Relaxed structures: P63/mmc InGaO3(0001) on I-42d CuBS2(101)

8 cells of InGaO3(0001) on 3 of CuBS2(101), with [01-10] along [11-1]; the film is strained by +3.3% and −2.8% in the plane and −0.2% along its normal. The learned potential PET-MAD placed the film on the substrate, for up to three pairs of terminations. DFT then relaxed up to 6 Å on each side of the interface, with the rest of the substrate held and the rest of the film rigid, and the same atoms of each slab alone.

The interface (30 B, 30 Cu, 24 Ga, 24 In, 72 O and 60 S atoms), relaxed in r2SCAN+rVV10:
240
Lattice="-2.4872 5.1469 0 -12.4358 -5.1469 0 0 0 53.76" pbc="T T F"
S -11.225 -2 6.628
S -6.25 -2 6.628
S -3.763 3.147 6.628
S -11.457 1.064 7.257
S -6.483 1.064 7.257
S -1.509 1.064 7.257
B -12.168 -0.644 7.445
B -7.193 -0.644 7.445
B -2.219 -0.644 7.445
B -9.972 -2.586 7.933
B -7.485 2.561 7.933
B -2.511 2.561 7.933
S -13.757 -0.995 8.275
S -8.783 -0.995 8.275
S -3.808 -0.995 8.275
Cu -12.499 -4.419 9.003
Cu -10.011 0.728 9.003
Cu -5.037 0.728 9.003
S -10.921 -2.906 9.59
S -8.433 2.241 9.59
S -3.459 2.241 9.59
Cu -12.429 -1.292 10.084
Cu -7.454 -1.292 10.084
Cu -4.967 3.855 10.084
S -11.195 0.425 10.898
S -6.221 0.425 10.898
S -1.247 0.425 10.898
B -9.952 -3.274 11.216
B -7.465 1.873 11.216
B -2.49 1.873 11.216
S -13.942 -1.679 11.752
S -8.968 -1.679 11.752
S -6.481 3.468 11.752
B -9.949 -0.092 12.296
B -4.974 -0.092 12.296
B -2.487 5.055 12.296
S -11.192 -3.779 12.61
S -8.705 1.368 12.61
S -3.731 1.368 12.61
Cu -12.436 -2.064 13.385
Cu -7.462 -2.064 13.385
Cu -4.974 3.083 13.385
S -10.929 -0.477 13.929
S -5.955 -0.477 13.929
S -3.468 4.67 13.929
Cu -9.949 -4.037 14.474
Cu -7.462 1.11 14.474
Cu -2.487 1.11 14.474
S -13.679 -2.323 15.248
S -8.705 -2.323 15.248
S -6.218 2.824 15.248
B -9.949 -0.863 15.562
B -4.974 -0.862 15.562
B -2.487 4.284 15.562
S -11.455 -4.422 16.107
S -8.968 0.725 16.107
S -3.994 0.725 16.107
B -12.436 -2.835 16.651
B -7.462 -2.835 16.651
B -4.974 2.312 16.651
S -11.192 -1.375 16.965
S -6.218 -1.375 16.965
S -3.731 3.772 16.965
Cu -12.436 0.339 17.74
Cu -7.462 0.339 17.74
Cu -2.487 0.339 17.74
S -8.442 -3.22 18.284
S -5.955 1.927 18.284
S -0.981 1.927 18.284
Cu -9.949 -1.633 18.829
Cu -4.974 -1.633 18.829
Cu -2.487 3.514 18.829
S -13.679 0.081 19.603
S -8.705 0.081 19.603
S -3.731 0.081 19.603
B -12.436 -3.606 19.917
B -9.949 1.541 19.917
B -4.974 1.541 19.917
S -11.455 -2.018 20.462
S -6.481 -2.018 20.462
S -3.994 3.128 20.462
B -12.436 -0.431 21.006
B -7.462 -0.431 21.006
B -2.487 -0.431 21.006
S -11.192 1.029 21.32
S -6.218 1.029 21.32
S -1.244 1.029 21.32
Cu -9.949 -2.404 22.095
Cu -7.462 2.743 22.095
Cu -2.487 2.743 22.095
S -13.418 -0.792 22.625
S -3.476 -0.819 22.625
S -8.435 -0.827 22.661
Cu -12.464 -4.368 23.224
Cu -9.998 0.727 23.213
Cu -4.957 0.767 23.152
S -11.175 -2.636 23.922
S -3.754 2.497 23.946
S -8.727 2.422 23.962
B -12.419 -1.179 24.236
B -7.459 -1.228 24.318
B -4.99 3.944 24.252
S -6.407 0.337 24.792
S -1.573 0.401 24.842
S -11.47 0.39 24.907
B -9.948 -3.083 25.349
B -7.42 1.936 25.286
B -2.534 2.048 25.371
S -13.67 -1.693 25.587
S -6.254 3.424 25.62
S -8.652 -1.733 25.77
Cu -12.257 -4.965 26.103
Cu -4.879 0.046 26.522
Cu -9.942 0.007 26.576
S -11 -3.343 26.978
S -7.979 1.265 27.047
S -3.105 1.744 27.193
Cu -5.204 2.327 27.274
Cu -12.441 -1.93 27.645
O -10.621 1.139 28.17
O -4.779 4.069 28.245
O -5.441 -1.198 28.362
O -13.648 -0.748 28.498
Cu -6.64 0.368 28.468
Ga -12.335 0.674 28.622
Ga -9.198 2.344 28.605
Ga -3.002 3.955 28.646
Ga -3.825 -0.646 29.153
O -3.533 0.868 30.326
O -9.234 2.013 30.426
O -12.701 -2.729 30.527
O -9.585 -1.361 30.523
O -6.568 0.004 30.48
O -12.381 0.637 30.469
O -3.097 4.287 30.5
O -6.222 3.222 30.571
In -11.857 -4.379 31.535
In -11.519 -1.183 31.47
In -8.488 0.159 31.5
In -5.38 1.423 31.502
In -2.142 2.659 31.534
In -8.786 -3.012 31.597
In -5.687 -1.731 31.651
In -2.542 -0.559 31.753
O -10.722 -2.881 32.626
O -7.594 -1.54 32.626
O -13.502 -0.916 32.579
O -4.507 -0.249 32.647
O -10.42 0.406 32.568
O -1.395 0.96 32.609
O -7.317 1.661 32.601
O -4.124 2.826 32.576
O -11.943 -4.375 34.554
O -8.834 -3.088 34.554
Ga -10.764 -2.869 34.554
O -5.725 -1.802 34.554
Ga -7.655 -1.582 34.554
O -11.632 -1.158 34.554
Ga -13.562 -0.939 34.554
O -2.616 -0.515 34.554
Ga -4.546 -0.296 34.554
O -8.523 0.128 34.554
Ga -10.453 0.348 34.554
Ga -1.437 0.991 34.554
O -5.414 1.415 34.554
Ga -7.344 1.634 34.554
O -2.305 2.702 34.554
Ga -4.235 2.921 34.554
O -10.723 -2.863 36.507
O -7.614 -1.576 36.507
O -13.521 -0.933 36.507
O -4.505 -0.29 36.507
O -10.412 0.354 36.507
O -1.396 0.997 36.507
O -7.303 1.64 36.507
O -4.194 2.927 36.507
In -11.878 -4.367 37.555
In -8.769 -3.081 37.555
In -5.661 -1.794 37.555
In -11.568 -1.151 37.555
In -2.552 -0.507 37.555
In -8.459 0.136 37.555
In -5.35 1.423 37.555
In -2.241 2.709 37.555
O -12.723 -2.656 38.604
O -9.614 -1.369 38.604
O -6.505 -0.082 38.604
O -12.412 0.561 38.604
O -3.396 1.205 38.604
O -9.303 1.848 38.604
O -6.194 3.135 38.604
O -3.085 4.421 38.604
O -11.815 -4.36 40.556
O -8.706 -3.074 40.556
Ga -12.683 -2.649 40.556
O -5.597 -1.787 40.556
Ga -9.574 -1.362 40.556
O -11.504 -1.143 40.556
O -2.488 -0.5 40.556
Ga -6.465 -0.076 40.556
O -8.395 0.143 40.556
Ga -12.372 0.568 40.556
Ga -3.356 1.211 40.556
O -5.286 1.43 40.556
Ga -9.263 1.854 40.556
O -2.177 2.717 40.556
Ga -6.154 3.141 40.556
Ga -3.045 4.428 40.556
O -12.741 -2.647 42.471
O -9.632 -1.36 42.471
O -6.523 -0.074 42.471
O -12.416 0.548 42.544
O -3.414 1.213 42.471
O -9.307 1.835 42.544
O -6.198 3.122 42.544
O -3.089 4.408 42.544
In -11.548 -1.181 43.464
In -8.439 0.106 43.464
In -5.33 1.392 43.464
In -2.221 2.679 43.464
In -11.93 -4.334 43.634
In -8.821 -3.047 43.634
In -5.712 -1.76 43.634
In -2.603 -0.473 43.634
O -10.769 -2.825 44.583
O -7.66 -1.538 44.583
O -4.551 -0.251 44.583
O -1.442 1.035 44.583
O -13.521 -0.978 44.66
O -10.412 0.308 44.66
O -7.303 1.595 44.66
O -4.194 2.882 44.66
Ga -13.4 -1.344 46.439
Ga -10.291 -0.058 46.439
Ga -7.182 1.229 46.439
Ga -4.073 2.516 46.439
O -11.818 -0.764 47.118
O -8.709 0.523 47.118
O -5.6 1.81 47.118
O -2.491 3.096 47.118

The strained slab of P63/mmc InGaO3(0001) alone (24 Ga, 24 In and 72 O atoms), relaxed in r2SCAN+rVV10:
120
Lattice="-2.4872 5.1469 0 -12.4358 -5.1469 0 0 0 32" pbc="T T F"
O -11.387 -3.711 6.603
O -8.278 -2.425 6.602
O -5.169 -1.138 6.602
O -2.06 0.149 6.603
Ga -9.845 -3.048 7.301
Ga -6.736 -1.762 7.301
Ga -3.628 -0.475 7.301
Ga -0.518 0.812 7.301
O -12.88 -2.837 8.726
O -9.771 -1.55 8.727
O -6.662 -0.264 8.727
O -3.553 1.023 8.727
O -12.295 0.748 8.794
O -9.186 2.034 8.794
O -6.077 3.321 8.794
O -2.968 4.608 8.794
In -11.631 -1.144 9.685
In -8.521 0.142 9.684
In -5.412 1.429 9.684
In -2.304 2.716 9.684
In -11.841 -4.335 10.037
In -8.732 -3.049 10.037
In -5.623 -1.762 10.037
In -2.514 -0.475 10.037
O -10.739 -2.802 10.943
O -7.63 -1.515 10.943
O -13.471 -0.97 10.867
O -4.521 -0.229 10.943
O -10.361 0.317 10.867
O -1.412 1.058 10.943
O -7.252 1.603 10.867
O -4.144 2.89 10.867
O -11.932 -4.366 12.854
O -8.823 -3.08 12.854
Ga -10.754 -2.86 12.855
O -5.714 -1.793 12.854
Ga -7.645 -1.574 12.855
O -11.621 -1.149 12.854
Ga -13.552 -0.93 12.855
O -2.606 -0.506 12.854
Ga -4.536 -0.287 12.855
O -8.512 0.137 12.854
Ga -10.443 0.356 12.855
Ga -1.427 1 12.855
O -5.404 1.424 12.854
Ga -7.334 1.643 12.855
O -2.295 2.711 12.854
Ga -4.225 2.93 12.855
O -10.712 -2.854 14.807
O -7.603 -1.568 14.807
O -13.51 -0.924 14.807
O -4.494 -0.281 14.807
O -10.401 0.363 14.807
O -1.385 1.006 14.807
O -7.292 1.649 14.807
O -4.183 2.936 14.807
In -11.868 -4.359 15.856
In -8.759 -3.072 15.856
In -5.65 -1.785 15.856
In -11.557 -1.142 15.856
In -2.541 -0.498 15.856
In -8.448 0.145 15.856
In -5.339 1.432 15.856
In -2.23 2.718 15.856
O -12.712 -2.647 16.904
O -9.603 -1.36 16.904
O -6.494 -0.073 16.904
O -12.401 0.57 16.904
O -3.385 1.214 16.904
O -9.293 1.857 16.904
O -6.184 3.144 16.904
O -3.075 4.43 16.904
O -11.804 -4.351 18.857
O -8.695 -3.065 18.857
Ga -12.672 -2.64 18.857
O -5.586 -1.778 18.857
Ga -9.564 -1.353 18.857
O -11.493 -1.135 18.857
O -2.477 -0.491 18.857
Ga -6.455 -0.067 18.857
O -8.384 0.152 18.857
Ga -12.361 0.577 18.857
Ga -3.346 1.22 18.857
O -5.275 1.439 18.857
Ga -9.253 1.863 18.857
O -2.166 2.726 18.857
Ga -6.144 3.15 18.857
Ga -3.035 4.437 18.857
O -12.73 -2.638 20.772
O -9.621 -1.351 20.772
O -6.512 -0.065 20.772
O -12.405 0.557 20.845
O -3.403 1.222 20.772
O -9.296 1.844 20.845
O -6.187 3.131 20.845
O -3.078 4.417 20.845
In -11.538 -1.172 21.764
In -8.429 0.115 21.764
In -5.32 1.401 21.764
In -2.211 2.688 21.764
In -11.919 -4.325 21.935
In -8.81 -3.038 21.935
In -5.701 -1.751 21.935
In -2.592 -0.465 21.935
O -10.759 -2.816 22.883
O -7.65 -1.529 22.883
O -4.541 -0.243 22.883
O -1.432 1.044 22.883
O -13.51 -0.969 22.961
O -10.402 0.317 22.961
O -7.293 1.604 22.961
O -4.184 2.891 22.961
Ga -13.389 -1.336 24.74
Ga -10.28 -0.049 24.74
Ga -7.171 1.238 24.74
Ga -4.062 2.525 24.74
O -11.807 -0.755 25.418
O -8.698 0.532 25.418
O -5.589 1.819 25.418
O -2.48 3.105 25.418

The interface (30 B, 30 Cu, 24 Ga, 24 In, 72 O and 60 S atoms), relaxed in r2SCAN+rVV10:
240
Lattice="-2.4872 5.1469 0 -12.4358 -5.1469 0 0 0 56" pbc="T T F"
S -13.084 -0.059 7.431
S -8.109 -0.059 7.431
S -3.135 -0.059 7.431
Cu -9.862 -1.193 7.582
Cu -4.887 -1.193 7.582
Cu -2.4 3.954 7.582
Cu -12.195 -3.938 8.403
Cu -9.708 1.209 8.403
Cu -4.734 1.209 8.403
S -11.245 -2.009 8.952
S -6.271 -2.009 8.952
S -3.783 3.138 8.952
B -12.481 -0.499 9.197
B -7.507 -0.499 9.197
B -2.533 -0.499 9.197
S -11.454 1.075 9.768
S -6.479 1.075 9.768
S -1.505 1.075 9.768
B -9.939 -2.486 10.329
B -7.451 2.661 10.329
B -2.477 2.661 10.329
S -13.689 -1.021 10.64
S -8.715 -1.021 10.64
S -3.74 -1.021 10.64
Cu -12.448 -4.452 11.411
Cu -9.961 0.695 11.411
Cu -4.987 0.695 11.411
S -10.921 -2.882 11.955
S -8.434 2.265 11.955
S -3.46 2.265 11.955
Cu -12.436 -1.294 12.499
Cu -7.462 -1.294 12.499
Cu -4.974 3.853 12.499
S -11.192 0.421 13.273
S -6.218 0.42 13.273
S -1.244 0.42 13.273
B -9.949 -3.266 13.588
B -7.462 1.881 13.588
B -2.487 1.881 13.588
S -13.942 -1.679 14.132
S -8.968 -1.679 14.132
S -6.481 3.468 14.132
B -9.949 -0.092 14.676
B -4.974 -0.092 14.676
B -2.487 5.055 14.676
S -11.192 -3.779 14.991
S -8.705 1.368 14.991
S -3.731 1.368 14.991
Cu -12.436 -2.064 15.765
Cu -7.462 -2.064 15.765
Cu -4.974 3.083 15.765
S -10.929 -0.477 16.309
S -5.955 -0.477 16.309
S -3.468 4.67 16.309
Cu -9.949 -4.037 16.854
Cu -7.462 1.11 16.854
Cu -2.487 1.11 16.854
S -13.679 -2.323 17.628
S -8.705 -2.323 17.628
S -6.218 2.824 17.628
B -9.949 -0.863 17.943
B -4.974 -0.862 17.943
B -2.487 4.284 17.943
S -11.455 -4.422 18.487
S -8.968 0.725 18.487
S -3.994 0.725 18.487
B -12.436 -2.835 19.031
B -7.462 -2.835 19.031
B -4.974 2.312 19.031
S -11.192 -1.375 19.346
S -6.218 -1.375 19.346
S -3.731 3.772 19.346
Cu -12.436 0.339 20.12
Cu -7.462 0.339 20.12
Cu -2.487 0.339 20.12
S -8.442 -3.22 20.664
S -5.955 1.927 20.664
S -0.981 1.927 20.664
Cu -9.949 -1.633 21.209
Cu -4.974 -1.633 21.209
Cu -2.487 3.514 21.209
S -13.679 0.081 21.983
S -8.705 0.081 21.983
S -3.731 0.081 21.983
B -12.436 -3.606 22.298
B -9.949 1.541 22.298
B -4.974 1.541 22.298
S -11.455 -2.018 22.842
S -6.481 -2.018 22.842
S -3.994 3.128 22.842
B -12.442 -0.436 23.396
B -7.48 -0.417 23.402
B -2.488 -0.43 23.367
S -11.202 1.038 23.706
S -6.246 1.047 23.693
S -1.237 1.02 23.701
Cu -9.929 -2.39 24.535
Cu -2.47 2.75 24.456
Cu -7.557 2.728 24.605
S -13.384 -0.844 25.021
S -3.477 -0.834 24.958
S -8.462 -0.723 25.06
Cu -12.392 -4.418 25.542
Cu -4.94 0.752 25.479
Cu -10.121 0.783 25.663
S -3.782 2.47 26.251
S -11.191 -2.716 26.376
S -6.392 -2.632 26.426
B -4.96 4.043 26.581
B -12.447 -1.263 26.736
B -7.435 -0.938 26.724
B -7.207 2.216 27.08
S -1.478 0.386 27.168
S -6.381 0.563 27.204
B -2.259 2.06 27.163
S -11.518 0.276 27.381
B -10.311 -3.542 27.856
S -6.228 3.529 27.905
S -13.773 -1.743 27.998
S -8.796 -1.282 28.005
O -10.496 -3.306 29.13
O -3.51 0.982 29.562
O -0.529 0.768 29.732
O -6.107 -1.062 29.762
Ga -7.861 -1.065 29.955
Ga -4.95 0.183 30.114
Ga -11.559 -3.679 30.532
Ga -2.057 0.571 30.548
O -8.266 -0.785 31.715
O -11.379 -2.264 31.815
O -4.784 4.16 31.771
O -14.016 0.082 31.924
O -5.13 0.602 31.934
O -11.018 1.209 31.908
O -2.013 1.817 32.03
O -7.896 2.513 31.996
In -2.848 3.648 32.757
In -9.367 -2.286 32.941
In -12.11 -0.306 32.871
In -9.091 1.016 32.88
In -6.011 2.333 32.907
In -6.265 -0.961 32.99
In -3.174 0.433 33.232
In -12.467 -3.48 33.27
O -10.194 -0.561 33.95
O -7.453 -2.414 34.023
O -13.354 -1.707 33.999
O -4.302 -1.124 34.046
O -7.124 0.739 33.991
O -4.072 2.214 33.974
O -10.504 -3.734 34.073
O -1.186 0.097 34.062
Ga -10.487 -3.698 35.969
O -12.417 -3.479 35.968
Ga -7.378 -2.412 35.969
O -9.308 -2.192 35.968
Ga -13.285 -1.768 35.969
Ga -4.269 -1.125 35.969
O -6.199 -0.906 35.968
Ga -10.176 -0.482 35.969
O -12.106 -0.262 35.968
Ga -1.16 0.162 35.969
O -3.09 0.381 35.968
Ga -7.067 0.805 35.969
O -8.997 1.024 35.968
Ga -3.958 2.092 35.969
O -5.888 2.311 35.968
O -2.779 3.598 35.968
O -10.528 -3.704 37.921
O -7.419 -2.418 37.921
O -13.326 -1.774 37.921
O -4.311 -1.131 37.921
O -10.217 -0.488 37.921
O -1.202 0.156 37.921
O -7.109 0.799 37.921
O -4 2.086 37.921
In -12.482 -3.487 38.97
In -9.373 -2.2 38.97
In -6.264 -0.913 38.97
In -12.171 -0.27 38.97
In -3.155 0.373 38.97
In -9.062 1.017 38.97
In -5.953 2.304 38.97
In -2.844 3.59 38.97
O -11.326 -1.982 40.018
O -8.217 -0.695 40.018
O -14.124 -0.052 40.018
O -5.108 0.592 40.018
O -11.015 1.235 40.018
O -1.999 1.878 40.018
O -7.906 2.522 40.018
O -4.798 3.808 40.018
O -12.545 -3.494 41.97
O -9.436 -2.207 41.97
Ga -11.366 -1.988 41.97
O -6.327 -0.92 41.97
Ga -8.257 -0.702 41.97
O -12.234 -0.277 41.97
Ga -14.164 -0.058 41.97
O -3.218 0.366 41.97
Ga -5.148 0.585 41.97
O -9.125 1.009 41.97
Ga -11.055 1.228 41.97
Ga -2.039 1.872 41.97
O -6.017 2.296 41.97
Ga -7.946 2.515 41.97
O -2.908 3.583 41.97
Ga -4.837 3.802 41.97
O -14.107 -0.06 43.886
O -10.998 1.226 43.886
O -7.889 2.513 43.886
O -4.78 3.8 43.886
O -11.323 -1.969 43.959
O -8.214 -0.682 43.959
O -5.105 0.605 43.959
O -1.996 1.891 43.959
In -12.19 -0.24 44.878
In -9.081 1.047 44.878
In -5.972 2.334 44.878
In -2.863 3.62 44.878
In -12.43 -3.521 45.049
In -9.321 -2.234 45.049
In -6.212 -0.947 45.049
In -3.103 0.34 45.049
O -10.482 -3.743 45.997
O -7.373 -2.456 45.997
O -4.264 -1.169 45.997
O -1.155 0.118 45.997
O -13.326 -1.729 46.075
O -10.217 -0.442 46.075
O -7.108 0.844 46.075
O -3.999 2.131 46.075
Ga -13.448 -1.363 47.854
Ga -10.339 -0.076 47.854
Ga -7.23 1.211 47.854
Ga -4.121 2.497 47.854
O -11.921 -0.657 48.532
O -8.812 0.63 48.532
O -5.703 1.917 48.532
O -2.594 3.204 48.532
